Relaxed structures from a DFT study of Si on As's site at the As core of the 30° Shockley partial in GaAs (F-43m)

They can include metastable forms and reference structures, such as a clean host or a free molecule. Learned potentials proposed many of the starting structures, and made any amorphous part.

The defect in the dipole's cell (As287Ga288Si), relaxed in r2SCAN:
576
Lattice="21.4436 -19.6645 0.9696 20.3312 19.6645 -0.8532 0 0 16.0337" pbc="T T T"
As 12.494 9.409 -0.361
Ga 28.723 10.23 -0.287
As 17.192 6.132 -0.185
As 24.15 6.123 -0.153
Ga 19.511 6.94 -0.153
Ga 26.456 6.938 -0.206
As 19.487 9.395 -0.166
As 26.426 9.389 -0.211
Ga 14.828 10.215 -0.235
Ga 21.804 10.208 -0.161
As 14.855 12.677 -0.207
Ga 24.118 13.483 -0.155
As 21.911 2.851 -0.072
Ga 17.25 3.678 -0.119
Ga 24.216 3.67 -0.097
As 21.807 12.664 -0.125
Ga 17.187 13.487 -0.135
As 24.147 15.936 -0.079
Ga 22.023 0.398 0.047
As 17.253 15.945 -0.048
Ga 19.585 16.778 -0.023
As 12.957 -0.451 0.126
Ga 15.197 0.403 0.059
Ga 26.861 -2.858 0.238
Ga 12.972 -2.906 0.291
As 29.295 -6.935 0.402
As 31.643 -3.585 0.395
Ga 10.734 -6.295 0.472
Ga 31.623 -6.068 0.495
As 10.748 -3.899 0.461
As 8.394 -7.005 0.593
Ga 6.113 -2.886 0.704
As 6.145 -0.414 0.84
Ga 33.999 -2.809 0.86
Ga 3.914 0.438 0.967
As 41.225 -0.423 1.099
Ga 38.936 0.412 1.163
As 4.224 2.884 1.204
As 34.163 -0.367 1.283
Ga 6.589 3.689 1.265
As 6.638 6.148 1.372
Ga 34.49 3.747 1.506
As 34.529 6.188 1.538
Ga 8.985 6.929 1.554
Ga 11.328 10.254 1.617
As 9.572 -0.62 1.715
As 11.42 2.797 1.672
As 32.191 2.993 1.677
As 13.686 6.127 1.718
Ga 29.909 6.998 1.673
As 29.892 9.435 1.693
Ga 13.73 3.666 1.792
As 27.622 6.135 1.79
Ga 16.011 6.942 1.803
As 15.999 9.401 1.783
As 22.961 9.391 1.84
Ga 18.323 10.212 1.835
Ga 25.271 10.206 1.801
As 25.267 12.657 1.831
As 18.429 2.856 1.909
As 25.381 2.856 1.911
Ga 20.741 3.67 1.92
Ga 27.679 3.679 1.851
As 20.678 6.124 1.86
Ga 22.99 6.937 1.851
As 18.34 12.67 1.872
Ga 20.66 13.488 1.889
As 23.218 -0.42 2.049
As 30.043 -0.409 1.955
Ga 25.519 0.402 2.01
As 20.713 15.944 1.974
Ga 23.031 16.775 1.951
As 16.278 -0.416 2.116
Ga 11.745 0.372 2.071
Ga 18.572 0.406 2.072
As 18.732 -16.789 2.21
Ga 21.045 -15.958 2.175
As 21.043 -3.685 2.192
Ga 16.403 -2.869 2.219
Ga 23.355 -2.871 2.193
As 21.11 -13.502 2.253
Ga 16.5 -12.669 2.313
Ga 23.432 -12.685 2.262
As 16.504 -10.219 2.337
As 23.452 -10.227 2.291
Ga 18.813 -9.405 2.293
Ga 25.778 -9.414 2.334
As 18.79 -6.952 2.275
As 25.769 -6.956 2.308
Ga 21.102 -6.138 2.259
As 14.112 -3.704 2.306
As 28.052 -3.679 2.286
Ga 30.373 -2.822 2.322
Ga 14.155 -6.154 2.354
Ga 28.094 -6.135 2.379
Ga 9.568 -2.984 2.394
Ga 32.169 0.653 2.38
As 30.45 -10.257 2.484
Ga 11.878 -9.44 2.469
As 11.863 -7.002 2.496
As 32.793 -6.933 2.535
Ga 7.239 -6.188 2.609
As 7.259 -3.747 2.66
Ga 7.521 0.396 2.73
Ga 35.134 -6.151 2.755
As 35.191 -3.692 2.843
Ga 37.546 -2.891 2.934
As 2.832 -0.424 2.974
Ga 0.552 0.42 3.038
As 37.79 -0.437 3.148
Ga 35.507 0.366 3.25
As 7.795 2.82 3.258
As 35.618 2.855 3.462
Ga 10.167 3.58 3.597
As 10.163 6.069 3.592
Ga 33.381 6.988 3.563
As 12.493 9.405 3.648
Ga 31.085 3.847 3.691
As 31.051 6.261 3.681
Ga 12.49 6.928 3.696
Ga 28.738 10.228 3.717
As 14.922 2.851 3.842
As 28.842 2.861 3.843
As 17.187 6.124 3.824
Ga 26.464 6.95 3.799
As 19.489 9.394 3.841
As 26.433 9.401 3.795
Ga 14.824 10.218 3.774
Ga 21.806 10.211 3.848
As 14.846 12.683 3.804
As 21.916 2.854 3.934
Ga 17.246 3.668 3.893
Ga 24.218 3.671 3.909
As 24.158 6.126 3.853
Ga 19.508 6.937 3.856
As 21.818 12.669 3.881
Ga 17.178 13.487 3.878
Ga 24.133 13.49 3.852
As 24.186 15.949 3.926
Ga 22.06 0.402 4.044
Ga 28.914 0.38 3.98
As 17.235 15.945 3.972
Ga 19.564 16.774 3.99
As 19.767 -0.418 4.066
As 26.628 -0.422 4.058
Ga 15.053 0.405 4.09
As 22.186 -16.782 4.174
Ga 17.579 -15.964 4.23
Ga 24.518 -15.953 4.182
As 17.577 -3.69 4.219
As 24.531 -3.691 4.221
Ga 19.878 -2.87 4.187
As 12.734 -0.437 4.197
As 17.642 -13.505 4.301
As 24.587 -13.497 4.271
Ga 19.953 -12.683 4.265
Ga 26.921 -12.683 4.334
As 19.968 -10.226 4.294
Ga 22.285 -9.411 4.292
As 15.329 -6.964 4.342
As 22.267 -6.955 4.273
Ga 17.632 -6.142 4.282
Ga 24.588 -6.145 4.297
Ga 12.938 -2.884 4.301
Ga 26.849 -2.866 4.254
As 13.052 -10.243 4.44
As 26.952 -10.221 4.353
Ga 15.351 -9.411 4.353
As 29.299 -6.932 4.41
As 31.659 -3.583 4.4
Ga 29.287 -9.407 4.461
Ga 10.674 -6.136 4.485
Ga 31.629 -6.067 4.501
As 10.634 -3.661 4.493
As 8.385 -6.99 4.6
Ga 6.178 -2.897 4.712
As 6.42 -0.433 4.808
Ga 34.039 -2.847 4.853
Ga 4.098 0.414 4.935
Ga 32.254 0.648 4.864
As 41.152 -0.424 5.129
Ga 38.865 0.415 5.206
As 4.252 2.873 5.202
As 34.379 -0.433 5.279
Ga 6.604 3.673 5.256
As 6.648 6.137 5.367
Ga 34.512 3.751 5.485
As 34.538 6.19 5.547
As 32.228 2.973 5.641
Ga 8.989 6.927 5.556
Ga 11.328 10.254 5.624
As 11.382 2.782 5.71
As 13.674 6.111 5.732
Ga 29.904 7.007 5.711
As 29.89 9.443 5.713
Ga 13.718 3.645 5.813
Ga 27.671 3.684 5.829
As 27.617 6.14 5.798
Ga 16.005 6.933 5.812
As 15.996 9.394 5.788
As 22.96 9.388 5.848
Ga 18.322 10.207 5.842
Ga 25.27 10.2 5.811
As 25.259 12.649 5.846
As 30.242 -0.352 5.95
As 18.436 2.856 5.915
As 25.375 2.856 5.92
Ga 20.746 3.67 5.927
As 20.68 6.123 5.867
Ga 22.992 6.935 5.856
As 18.342 12.665 5.876
Ga 20.663 13.486 5.892
Ga 23.038 16.781 5.946
Ga 18.592 0.406 6.044
Ga 25.483 0.402 6.049
As 20.72 15.944 5.972
As 16.302 -0.422 6.064
As 23.193 -0.422 6.077
As 18.717 -16.787 6.223
Ga 21.035 -15.956 6.187
As 21.04 -3.687 6.207
Ga 16.41 -2.874 6.212
Ga 23.351 -2.873 6.206
As 21.105 -13.5 6.264
Ga 16.506 -12.666 6.32
Ga 23.426 -12.677 6.272
As 23.453 -10.22 6.3
Ga 18.815 -9.405 6.304
Ga 25.78 -9.406 6.345
As 18.789 -6.952 6.29
As 25.777 -6.947 6.316
Ga 14.162 -6.161 6.348
Ga 21.101 -6.14 6.272
As 14.119 -3.71 6.286
As 28.076 -3.659 6.29
Ga 30.401 -2.785 6.32
Ga 11.629 0.379 6.27
As 16.506 -10.217 6.35
Ga 11.879 -9.443 6.442
As 11.866 -7.004 6.435
Ga 28.106 -6.121 6.386
As 30.451 -10.259 6.49
As 32.789 -6.933 6.546
Ga 7.232 -6.209 6.63
Ga 9.528 -3.009 6.62
As 7.227 -3.77 6.71
Ga 35.129 -6.149 6.775
As 35.175 -3.689 6.879
As 2.873 -0.416 6.912
Ga 7.352 0.431 6.941
Ga 37.525 -2.88 6.955
Ga 0.585 0.421 6.992
As 37.704 -0.419 7.204
As 9.518 -0.617 7.257
Ga 35.409 0.442 7.339
As 7.759 2.852 7.288
As 35.6 2.9 7.483
Ga 10.151 3.598 7.632
As 10.154 6.081 7.605
Ga 33.374 6.993 7.568
Ga 31.087 3.729 7.677
As 31.071 6.18 7.679
Ga 12.487 6.931 7.707
As 12.493 9.406 7.655
Ga 28.725 10.227 7.73
As 28.814 2.885 7.841
As 17.193 6.132 7.832
Ga 26.457 6.938 7.811
As 26.427 9.389 7.806
Ga 14.827 10.213 7.782
As 14.855 12.675 7.81
Ga 29 0.44 7.914
As 14.945 2.85 7.851
As 21.912 2.852 7.945
Ga 17.256 3.679 7.898
Ga 24.217 3.67 7.919
As 24.15 6.123 7.864
Ga 19.513 6.94 7.864
As 19.488 9.395 7.851
Ga 21.804 10.208 7.856
As 21.806 12.663 7.891
Ga 17.186 13.486 7.881
Ga 24.118 13.479 7.864
As 24.141 15.934 7.939
As 26.7 -0.409 8.035
As 17.252 15.944 7.969
Ga 19.583 16.777 7.993
As 19.724 -0.416 8.084
Ga 15.211 0.41 8.074
Ga 22.025 0.399 8.064
As 22.195 -16.783 8.173
Ga 17.579 -15.958 8.247
Ga 24.527 -15.957 8.182
As 17.561 -3.685 8.231
As 24.542 -3.683 8.228
Ga 19.865 -2.868 8.197
As 12.966 -0.457 8.164
As 17.641 -13.501 8.313
As 24.591 -13.5 8.27
Ga 19.952 -12.682 8.277
Ga 26.927 -12.697 8.335
As 19.972 -10.225 8.304
Ga 22.288 -9.409 8.302
As 22.274 -6.953 8.281
Ga 17.62 -6.139 8.292
Ga 24.594 -6.139 8.304
Ga 12.989 -2.919 8.307
Ga 26.862 -2.858 8.255
As 13.031 -10.223 8.447
As 26.953 -10.231 8.359
Ga 15.339 -9.411 8.362
As 15.314 -6.959 8.354
As 29.295 -6.936 8.418
As 31.642 -3.586 8.412
Ga 29.286 -9.411 8.467
Ga 10.734 -6.304 8.486
Ga 31.623 -6.068 8.512
As 10.758 -3.896 8.492
As 8.393 -7.005 8.611
Ga 6.107 -2.9 8.735
Ga 33.998 -2.809 8.877
As 6.144 -0.426 8.873
Ga 3.906 0.441 8.983
As 41.222 -0.423 9.114
Ga 38.934 0.412 9.178
As 4.224 2.884 9.222
As 34.162 -0.367 9.3
Ga 6.591 3.682 9.29
As 6.639 6.143 9.388
Ga 34.49 3.747 9.523
As 34.529 6.188 9.555
Ga 8.984 6.93 9.574
Ga 11.328 10.254 9.633
As 11.424 2.805 9.702
As 32.191 2.993 9.694
As 13.687 6.129 9.737
Ga 29.909 6.998 9.689
As 29.892 9.435 9.71
As 9.582 -0.627 9.79
Ga 13.738 3.669 9.816
As 27.622 6.135 9.807
Ga 16.013 6.943 9.821
As 15.999 9.401 9.8
Ga 25.271 10.204 9.82
As 18.431 2.857 9.927
As 25.382 2.856 9.928
Ga 20.742 3.67 9.937
Ga 27.679 3.679 9.868
As 20.678 6.124 9.877
Ga 22.99 6.937 9.868
As 22.961 9.39 9.857
Ga 18.324 10.212 9.852
As 18.339 12.67 9.888
As 25.265 12.655 9.85
Ga 20.659 13.487 9.906
As 30.043 -0.409 9.972
Ga 25.519 0.403 10.027
As 20.711 15.944 9.991
Ga 23.029 16.775 9.973
As 16.275 -0.414 10.136
As 23.219 -0.419 10.067
Ga 11.768 0.389 10.108
Ga 18.571 0.406 10.088
As 18.731 -16.789 10.227
Ga 21.044 -15.958 10.192
As 21.043 -3.685 10.209
Ga 16.405 -2.867 10.236
Ga 23.355 -2.871 10.211
As 21.109 -13.502 10.27
Ga 16.5 -12.669 10.331
Ga 23.431 -12.684 10.28
As 23.452 -10.227 10.308
Ga 18.813 -9.405 10.31
As 18.791 -6.952 10.293
As 25.769 -6.956 10.325
Ga 21.102 -6.138 10.276
As 14.114 -3.702 10.329
As 28.052 -3.679 10.302
Ga 30.373 -2.822 10.339
As 16.504 -10.219 10.354
Ga 25.777 -9.414 10.351
Ga 14.156 -6.155 10.37
Ga 28.094 -6.135 10.396
Ga 9.567 -3.017 10.435
Ga 32.169 0.653 10.398
As 30.449 -10.257 10.5
Ga 11.879 -9.441 10.483
As 11.864 -7.003 10.511
As 32.793 -6.933 10.551
Ga 7.238 -6.196 10.633
As 7.254 -3.753 10.688
Ga 35.134 -6.151 10.772
Ga 7.488 0.406 10.775
As 35.19 -3.692 10.86
Ga 37.546 -2.891 10.951
As 2.828 -0.424 10.989
Ga 0.548 0.42 11.05
As 37.789 -0.437 11.165
Ga 35.506 0.366 11.266
As 7.803 2.825 11.282
As 35.618 2.855 11.479
Ga 10.182 3.587 11.64
As 10.163 6.075 11.609
Ga 33.381 6.99 11.58
Ga 31.085 3.847 11.708
As 31.051 6.261 11.698
Ga 12.491 6.931 11.716
As 12.494 9.408 11.665
Ga 28.737 10.228 11.735
As 17.188 6.126 11.842
Ga 26.464 6.949 11.816
As 26.432 9.4 11.813
Ga 14.825 10.22 11.792
As 14.846 12.684 11.821
As 14.924 2.854 11.863
As 28.842 2.861 11.86
Ga 17.247 3.669 11.911
Ga 24.218 3.671 11.926
As 24.158 6.125 11.87
Ga 19.508 6.938 11.873
As 19.489 9.394 11.858
Ga 21.806 10.211 11.865
As 21.817 12.668 11.898
Ga 17.178 13.488 11.895
Ga 24.132 13.49 11.873
As 24.187 15.948 11.944
Ga 28.914 0.38 11.997
As 21.915 2.854 11.951
As 17.235 15.945 11.989
Ga 19.563 16.775 12.008
As 19.765 -0.417 12.083
As 26.628 -0.422 12.075
Ga 15.042 0.406 12.109
Ga 22.058 0.402 12.061
As 22.186 -16.782 12.19
Ga 17.579 -15.963 12.247
Ga 24.518 -15.953 12.203
As 17.575 -3.689 12.237
As 24.531 -3.691 12.238
Ga 19.876 -2.87 12.204
As 12.725 -0.424 12.238
As 17.642 -13.505 12.318
As 24.587 -13.497 12.287
Ga 19.953 -12.683 12.283
As 19.968 -10.226 12.312
Ga 22.285 -9.411 12.309
As 22.267 -6.955 12.29
Ga 17.63 -6.141 12.298
Ga 24.588 -6.145 12.314
Ga 12.926 -2.875 12.317
Ga 26.849 -2.866 12.272
Ga 26.921 -12.684 12.351
As 26.952 -10.222 12.369
Ga 15.35 -9.41 12.37
As 15.327 -6.962 12.36
As 29.299 -6.932 12.426
As 31.66 -3.583 12.417
As 13.051 -10.241 12.456
Ga 29.287 -9.406 12.477
Ga 10.675 -6.137 12.501
Ga 31.63 -6.067 12.518
As 10.633 -3.673 12.528
As 8.386 -6.992 12.62
Ga 6.179 -2.895 12.747
As 6.403 -0.432 12.841
Ga 34.04 -2.846 12.87
Ga 32.254 0.649 12.881
Ga 4.092 0.415 12.95
As 41.153 -0.424 13.145
Ga 38.866 0.415 13.222
As 4.251 2.873 13.219
As 34.379 -0.433 13.296
Ga 6.604 3.673 13.285
As 6.649 6.139 13.382
Ga 34.511 3.752 13.502
As 34.537 6.192 13.564
Ga 8.99 6.93 13.576
Ga 11.328 10.256 13.642
As 11.395 2.783 13.724
As 32.228 2.974 13.657
As 13.68 6.12 13.75
Ga 29.903 7.008 13.728
As 29.89 9.443 13.731
Ga 13.712 3.654 13.829
Ga 27.67 3.684 13.846
As 27.617 6.139 13.815
Ga 16.007 6.939 13.829
As 15.998 9.398 13.805
Ga 25.267 10.199 13.829
As 18.434 2.856 13.933
As 25.375 2.856 13.937
Ga 20.744 3.669 13.944
As 20.679 6.122 13.884
Ga 22.99 6.934 13.873
As 22.958 9.386 13.865
Ga 18.324 10.209 13.859
As 25.258 12.646 13.864
As 18.343 12.667 13.893
Ga 20.663 13.488 13.91
As 30.242 -0.352 13.966
As 20.721 15.945 13.988
Ga 23.039 16.782 13.965
As 16.298 -0.42 14.081
As 23.192 -0.422 14.093
Ga 18.586 0.405 14.06
Ga 25.482 0.402 14.065
As 18.717 -16.787 14.239
Ga 21.035 -15.956 14.204
As 21.039 -3.686 14.224
Ga 16.401 -2.873 14.228
Ga 23.35 -2.873 14.223
As 21.105 -13.5 14.28
Ga 16.506 -12.665 14.337
Ga 23.427 -12.677 14.29
As 23.453 -10.22 14.317
Ga 18.814 -9.404 14.321
As 18.788 -6.951 14.307
As 25.777 -6.947 14.333
Ga 21.099 -6.139 14.288
As 14.11 -3.704 14.304
As 28.076 -3.659 14.307
Ga 30.402 -2.785 14.337
Ga 11.512 0.352 14.289
As 16.505 -10.216 14.367
Ga 25.78 -9.407 14.362
Ga 14.158 -6.154 14.364
Ga 28.106 -6.121 14.402
As 30.451 -10.257 14.507
Ga 11.878 -9.441 14.459
As 11.864 -7.004 14.454
As 32.79 -6.932 14.563
Ga 7.228 -6.203 14.648
Ga 9.531 -2.916 14.64
As 7.247 -3.775 14.729
Ga 35.129 -6.148 14.792
As 35.176 -3.688 14.896
As 2.872 -0.415 14.93
Ga 37.526 -2.879 14.972
Ga 0.585 0.42 15.009
Ga 7.433 0.403 14.956
As 37.706 -0.418 15.221
Si 9.521 -0.613 15.268
As 7.75 2.85 15.309
Ga 35.41 0.443 15.356
As 35.601 2.9 15.5
Ga 10.139 3.597 15.63
As 10.156 6.082 15.62
Ga 33.373 6.995 15.586
Ga 31.087 3.729 15.694
As 31.071 6.181 15.696
Ga 12.486 6.934 15.723
Ga 29 0.44 15.931
As 14.941 2.848 15.865
As 28.814 2.885 15.858
As 19.722 -0.416 16.1
As 26.699 -0.409 16.051
As 22.195 -16.783 16.189
Ga 24.527 -15.957 16.199
As 17.558 -3.684 16.246
As 24.541 -3.684 16.244
Ga 19.862 -2.868 16.213
Ga 17.58 -15.958 16.263
As 17.641 -13.501 16.33
As 24.592 -13.5 16.287
Ga 19.953 -12.682 16.293
As 19.971 -10.225 16.32
Ga 22.288 -9.409 16.318
As 22.273 -6.953 16.298
Ga 17.617 -6.138 16.309
Ga 24.594 -6.139 16.321
Ga 26.928 -12.696 16.351
As 26.953 -10.23 16.375
Ga 15.338 -9.409 16.379
As 15.311 -6.958 16.37
As 13.029 -10.222 16.465
Ga 29.286 -9.41 16.484
